Relaxed structures: Fm-3m Cu(111) on F-43m CdTe(110)

11 cells of Cu(111) on 2 of CdTe(110), with [2-31] along [001]; the film is strained by +2.9% and −3.5% in the plane and +0.3% along its normal. The learned potential PET-MAD placed the film on the substrate, for up to three pairs of terminations. DFT then relaxed up to 6 Å on each side of the interface, with the rest of the substrate held and the rest of the film rigid, and the same atoms of each slab alone.

The interface (Cd20Cu66Te20), relaxed in r2SCAN+rVV10:
106
Lattice="0 6.5269 0 -9.2304 0 0 0 0 48" pbc="T T F"
Te -4.618 5.041 7.289
Te -0.002 5.041 7.289
Cd -6.927 3.733 8.095
Cd -2.311 3.733 8.095
Cd -4.616 6.459 9.709
Cd -0.001 6.459 9.709
Te -6.926 1.579 9.837
Te -2.31 1.579 9.837
Cd -6.923 3.264 12.099
Cd -2.308 3.264 12.099
Te -4.615 4.895 12.099
Te 0 4.895 12.099
Cd -4.615 0 14.407
Cd 0 0 14.407
Te -6.923 1.632 14.407
Te -2.308 1.632 14.407
Cd -6.923 3.264 16.714
Cd -2.308 3.264 16.714
Te -4.615 4.895 16.714
Te 0 4.895 16.714
Cd -4.615 0 19.022
Cd 0 0 19.022
Te -6.923 1.632 19.022
Te -2.308 1.632 19.022
Cd -6.923 3.264 21.33
Cd -2.308 3.264 21.33
Te -4.615 4.895 21.33
Te 0 4.895 21.33
Cd -4.615 0 23.637
Cd 0 0 23.637
Te -6.923 1.632 23.637
Te -2.308 1.632 23.637
Cd -2.329 3.344 25.85
Te -9.191 4.822 25.861
Cd -6.879 3.194 26.009
Te -4.633 4.911 25.956
Te -7.024 1.401 28.197
Te -2.195 1.794 28.236
Cd -4.479 6.367 28.334
Cd -0.197 5.981 28.363
Cu -2.473 3.506 30.407
Cu -3.353 1.117 30.536
Cu -0.771 1.753 30.51
Cu -7.503 2.389 30.523
Cu -5 2.946 30.531
Cu -9.17 4.166 30.49
Cu -6.639 4.729 30.54
Cu -5.823 0.552 30.552
Cu -4.144 5.251 30.636
Cu -1.646 5.863 30.585
Cu -8.323 6.486 30.63
Cu -3.573 2.631 32.545
Cu -1.052 3.221 32.537
Cu -4.4 0.257 32.602
Cu -1.891 0.845 32.586
Cu -8.612 1.452 32.575
Cu -6.088 2.023 32.589
Cu -7.775 3.816 32.565
Cu -5.275 4.381 32.619
Cu -2.72 4.971 32.6
Cu -0.219 5.599 32.63
Cu -6.916 6.188 32.618
Cu -0.484 0.534 34.65
Cu -7.205 1.122 34.645
Cu -4.675 1.721 34.646
Cu -2.164 2.312 34.62
Cu -8.886 2.9 34.634
Cu -6.371 3.486 34.646
Cu -3.848 4.083 34.635
Cu -1.323 4.673 34.645
Cu -8.037 5.267 34.643
Cu -5.514 5.869 34.643
Cu -3 6.455 34.642
Cu -8.308 0.209 36.699
Cu -5.791 0.803 36.699
Cu -3.274 1.396 36.699
Cu -0.756 1.99 36.699
Cu -7.469 2.583 36.699
Cu -4.952 3.176 36.699
Cu -2.434 3.77 36.699
Cu -9.147 4.363 36.699
Cu -6.63 4.956 36.699
Cu -4.113 5.55 36.699
Cu -1.595 6.143 36.699
Cu -4.373 0.479 38.737
Cu -1.856 1.072 38.737
Cu -8.569 1.665 38.737
Cu -6.051 2.259 38.737
Cu -3.534 2.852 38.737
Cu -1.017 3.445 38.737
Cu -7.73 4.039 38.737
Cu -5.212 4.632 38.737
Cu -2.695 5.225 38.737
Cu -0.178 5.819 38.737
Cu -6.891 6.412 38.737
Cu -2.957 0.154 40.767
Cu -0.44 0.747 40.767
Cu -7.153 1.34 40.767
Cu -4.636 1.934 40.767
Cu -2.118 2.527 40.767
Cu -8.831 3.12 40.767
Cu -6.314 3.714 40.767
Cu -3.796 4.307 40.767
Cu -1.279 4.9 40.767
Cu -7.992 5.494 40.767
Cu -5.475 6.087 40.767

The strained slab of Fm-3m Cu(111) alone (Cu66), relaxed in r2SCAN+rVV10:
66
Lattice="0 6.5269 0 -9.2304 0 0 0 0 24" pbc="T T F"
Cu -5.821 0.562 6.915
Cu -3.304 1.156 6.915
Cu -0.787 1.748 6.916
Cu -7.5 2.341 6.915
Cu -4.983 2.936 6.916
Cu -2.464 3.53 6.915
Cu -9.177 4.122 6.914
Cu -6.66 4.716 6.915
Cu -4.144 5.309 6.915
Cu -1.625 5.903 6.916
Cu -8.339 6.496 6.914
Cu -4.411 0.242 8.947
Cu -1.894 0.836 8.948
Cu -8.607 1.429 8.947
Cu -6.09 2.022 8.947
Cu -3.571 2.616 8.946
Cu -1.053 3.21 8.947
Cu -7.767 3.803 8.946
Cu -5.25 4.395 8.948
Cu -2.733 4.989 8.948
Cu -0.215 5.583 8.946
Cu -6.928 6.176 8.946
Cu -0.483 0.517 10.982
Cu -7.196 1.11 10.983
Cu -4.677 1.704 10.982
Cu -2.16 2.297 10.982
Cu -8.873 2.89 10.982
Cu -6.357 3.483 10.982
Cu -3.838 4.077 10.983
Cu -1.321 4.67 10.983
Cu -8.034 5.264 10.982
Cu -5.516 5.857 10.982
Cu -2.999 6.451 10.983
Cu -8.302 0.195 13.018
Cu -5.784 0.788 13.018
Cu -3.267 1.382 13.018
Cu -0.75 1.975 13.018
Cu -7.463 2.568 13.018
Cu -4.945 3.162 13.018
Cu -2.428 3.755 13.018
Cu -9.141 4.348 13.018
Cu -6.623 4.942 13.018
Cu -4.106 5.535 13.018
Cu -1.589 6.129 13.018
Cu -4.367 0.464 15.055
Cu -1.849 1.058 15.055
Cu -8.562 1.651 15.055
Cu -6.045 2.244 15.055
Cu -3.528 2.837 15.055
Cu -1.01 3.431 15.055
Cu -7.723 4.024 15.055
Cu -5.206 4.618 15.055
Cu -2.688 5.211 15.055
Cu -0.171 5.804 15.055
Cu -6.884 6.398 15.055
Cu -2.951 0.139 17.086
Cu -0.433 0.733 17.086
Cu -7.146 1.326 17.086
Cu -4.629 1.919 17.086
Cu -2.111 2.513 17.086
Cu -8.825 3.106 17.086
Cu -6.307 3.699 17.086
Cu -3.79 4.293 17.086
Cu -1.272 4.886 17.086
Cu -7.985 5.479 17.086
Cu -5.468 6.073 17.086
